Relaxed point defects in TaNa3Sr2O6 (Fddd)

Each is one defect in a periodic cell, named by the atoms that it adds and removes. Nearby atoms may have rearranged, and its site needn't be the most stable one. Unless it was free, the lattice is the bulk crystal's, which may come from another functional.

One interstitial H atom (HNa18O36Sr12Ta6, charge +1), loosely relaxed in r2SCAN:
73
Lattice="0 10.1143 0 9.8009 5.0571 0 0 5.0571 -9.954" pbc="T T T"
Sr 5.727 8.84 -9.177
Sr 2.471 13.909 -9.163
Sr 8.976 13.967 -9.195
Na 2.456 8.863 -9.134
Na 5.721 13.938 -9.116
Na 8.976 18.867 -9.13
O 2.251 6.284 -8.866
O 5.537 11.304 -8.9
O 2.637 11.427 -8.893
O 9.127 11.437 -8.936
O 8.814 16.399 -8.894
O 5.9 16.49 -8.887
Ta 0.687 6.335 -7.598
Na 4.098 6.31 -7.457
O 0.838 8.304 -7.46
O 7.361 8.348 -7.467
O 4.085 9.332 -7.469
Ta 4.109 11.349 -7.482
Na 0.821 11.352 -7.464
Na 7.312 11.385 -7.463
O 4.088 13.366 -7.46
O 7.367 14.431 -7.47
Ta 7.353 16.453 -7.452
O 0.843 4.346 -7.44
O 9.18 11.343 -6.063
O 5.908 6.276 -6.024
O 2.632 11.277 -6.031
O 5.537 11.422 -6.033
O 8.815 16.5 -6.029
O 2.306 6.319 -5.909
Na 5.736 8.861 -5.807
Sr 8.988 8.862 -5.75
Na 2.52 13.553 -5.799
Sr 5.732 13.91 -5.769
Na 8.987 13.936 -5.81
Sr 2.476 8.863 -5.743
H 2.016 5.503 -5.477
Sr 0.808 11.369 -4.178
Sr 7.351 11.391 -4.195
Sr 4.195 6.33 -4.12
Na 7.376 6.322 -4.138
Na 0.749 6.506 -4.051
Na 4.095 11.336 -4.136
O 1.039 3.781 -3.987
O 4.278 8.811 -3.913
O 0.642 8.898 -3.915
O 7.179 8.938 -3.91
O 7.539 13.868 -3.913
O 3.918 13.977 -3.94
Ta 2.464 3.814 -2.507
O 2.458 5.838 -2.509
O 5.745 6.884 -2.461
Na 2.463 8.823 -2.476
Ta 5.733 8.893 -2.474
Na 8.998 8.88 -2.504
O 5.721 10.911 -2.481
O 2.452 11.92 -2.503
O 8.97 11.912 -2.467
Na 5.724 13.803 -2.489
Ta 8.974 13.927 -2.467
O 8.986 15.939 -2.48
O 3.905 3.763 -1.075
O 1.002 3.866 -1.085
O 0.639 8.812 -1.044
O 7.185 8.832 -1.045
O 4.276 8.938 -1.047
O 7.533 13.972 -1.048
Na 0.82 1.278 -0.885
Sr 0.832 6.335 -0.785
Na 4.091 6.319 -0.831
Sr 7.333 6.331 -0.796
Sr 4.069 11.396 -0.785
Na 7.348 11.39 -0.828

One interstitial H atom (HNa18O36Sr12Ta6, charge -1), loosely relaxed in r2SCAN:
73
Lattice="0 10.1143 0 9.8009 5.0571 0 0 5.0571 -9.954" pbc="T T T"
Sr 2.433 13.928 -9.178
Sr 9.018 13.97 -9.198
Na 2.481 8.855 -9.121
Sr 5.777 8.876 -9.086
Na 5.697 13.884 -9.128
Na 8.961 18.88 -9.135
O 9.364 11.635 -8.983
O 2.346 6.287 -8.904
O 2.55 11.452 -8.894
O 5.364 11.463 -8.941
O 5.907 16.425 -8.897
O 8.782 16.4 -8.881
H 7.508 10.09 -8.759
O 0.799 4.358 -7.507
Na 4.099 6.245 -7.455
Ta 0.834 6.384 -7.509
O 4.07 9.4 -7.464
Na 0.8 11.286 -7.454
Ta 4.052 11.409 -7.492
Na 7.351 11.627 -7.519
O 7.348 14.309 -7.468
O 0.853 8.413 -7.447
O 4.027 13.431 -7.433
Ta 7.323 16.365 -7.433
O 7.224 8.16 -7.277
O 5.519 11.424 -6.054
O 9.176 11.357 -6.081
O 5.87 6.14 -5.997
O 2.302 6.407 -6.039
O 2.591 11.344 -6.016
O 8.814 16.418 -6.02
Na 5.687 8.901 -5.782
Sr 8.965 8.862 -5.843
Na 2.422 13.923 -5.822
Na 8.995 13.893 -5.816
Sr 2.468 8.867 -5.748
Sr 5.699 13.859 -5.744
Na 0.827 6.328 -4.184
Sr 4.09 6.316 -4.2
Sr 0.803 11.375 -4.203
Sr 7.363 11.35 -4.223
Na 7.352 6.306 -4.137
Na 4.08 11.372 -4.15
O 7.54 13.818 -3.962
O 0.991 3.736 -3.938
O 4.274 8.785 -3.912
O 0.65 8.89 -3.937
O 7.179 8.89 -3.923
O 3.898 13.954 -3.93
Ta 2.454 3.792 -2.5
O 2.448 5.813 -2.504
O 5.724 6.824 -2.474
Na 2.45 8.845 -2.492
Ta 5.735 8.829 -2.474
Na 8.988 8.851 -2.506
O 5.737 10.86 -2.503
O 9.01 11.845 -2.536
O 2.462 11.892 -2.497
Na 5.708 13.886 -2.505
Ta 8.97 13.872 -2.509
O 8.981 15.886 -2.489
O 7.511 13.847 -1.162
O 3.9 3.757 -1.072
O 1.007 3.857 -1.078
O 0.629 8.773 -1.068
O 7.181 8.785 -1.055
O 4.264 8.923 -1.067
Na 0.858 1.279 -0.87
Na 4.064 6.322 -0.852
Sr 0.815 6.319 -0.799
Sr 4.121 11.404 -0.78
Na 7.35 11.396 -0.842
Sr 7.385 6.254 -0.719

One interstitial H atom (HNa18O36Sr12Ta6, atomic moments summing to 0.4 μB), loosely relaxed in r2SCAN:
73
Lattice="0 10.1143 0 9.8009 5.0571 0 0 5.0571 -9.954" pbc="T T T"
Sr 2.422 13.915 -9.184
Sr 8.984 13.933 -9.204
Na 8.931 18.66 -9.162
Na 2.473 8.846 -9.126
Sr 5.818 8.922 -9.109
Na 5.676 13.903 -9.134
O 9.199 11.507 -8.958
O 2.295 6.281 -8.875
O 2.567 11.439 -8.899
O 5.429 11.417 -8.921
O 8.785 16.339 -8.899
O 5.906 16.447 -8.904
H 8.542 10.692 -8.82
O 0.787 4.355 -7.498
Na 4.118 6.317 -7.469
O 0.831 8.348 -7.463
O 4.075 9.385 -7.467
Na 0.792 11.283 -7.464
Ta 4.05 11.402 -7.487
Na 7.271 11.708 -7.451
O 4.031 13.418 -7.451
O 7.332 14.304 -7.463
Ta 0.914 6.349 -7.385
O 7.288 8.184 -7.375
Ta 7.318 16.352 -7.444
O 9.188 11.35 -6.066
O 5.873 6.18 -6.017
O 2.308 6.399 -6.016
O 2.58 11.339 -6.031
O 5.497 11.434 -6.037
O 8.798 16.422 -6.031
Na 5.701 8.874 -5.812
Sr 8.945 8.853 -5.827
Na 2.421 13.834 -5.808
Na 8.984 13.908 -5.808
Sr 2.465 8.902 -5.741
Sr 5.669 13.883 -5.735
Sr 4.083 6.311 -4.179
Na 7.335 6.305 -4.156
Sr 0.782 11.376 -4.191
Sr 7.348 11.357 -4.22
Na 0.81 6.319 -4.133
Na 4.056 11.38 -4.146
O 0.977 3.733 -3.935
O 4.251 8.8 -3.929
O 0.634 8.889 -3.931
O 7.152 8.901 -3.934
O 7.519 13.823 -3.948
O 3.88 13.943 -3.928
Ta 2.439 3.773 -2.495
O 2.434 5.794 -2.503
O 5.682 6.842 -2.499
Na 8.966 8.841 -2.509
Na 2.434 8.867 -2.49
Ta 5.701 8.854 -2.493
O 5.709 10.873 -2.506
O 2.438 11.876 -2.485
O 8.984 11.851 -2.516
Na 5.696 13.803 -2.5
Ta 8.961 13.871 -2.504
O 8.961 15.892 -2.49
O 3.891 3.748 -1.069
O 0.984 3.831 -1.065
O 0.613 8.768 -1.06
O 7.155 8.777 -1.065
O 4.247 8.927 -1.071
O 7.505 13.872 -1.125
Na 0.818 1.244 -0.858
Na 7.332 11.35 -0.851
Sr 0.816 6.298 -0.808
Na 4.04 6.304 -0.839
Sr 7.279 6.274 -0.831
Sr 4.095 11.404 -0.769
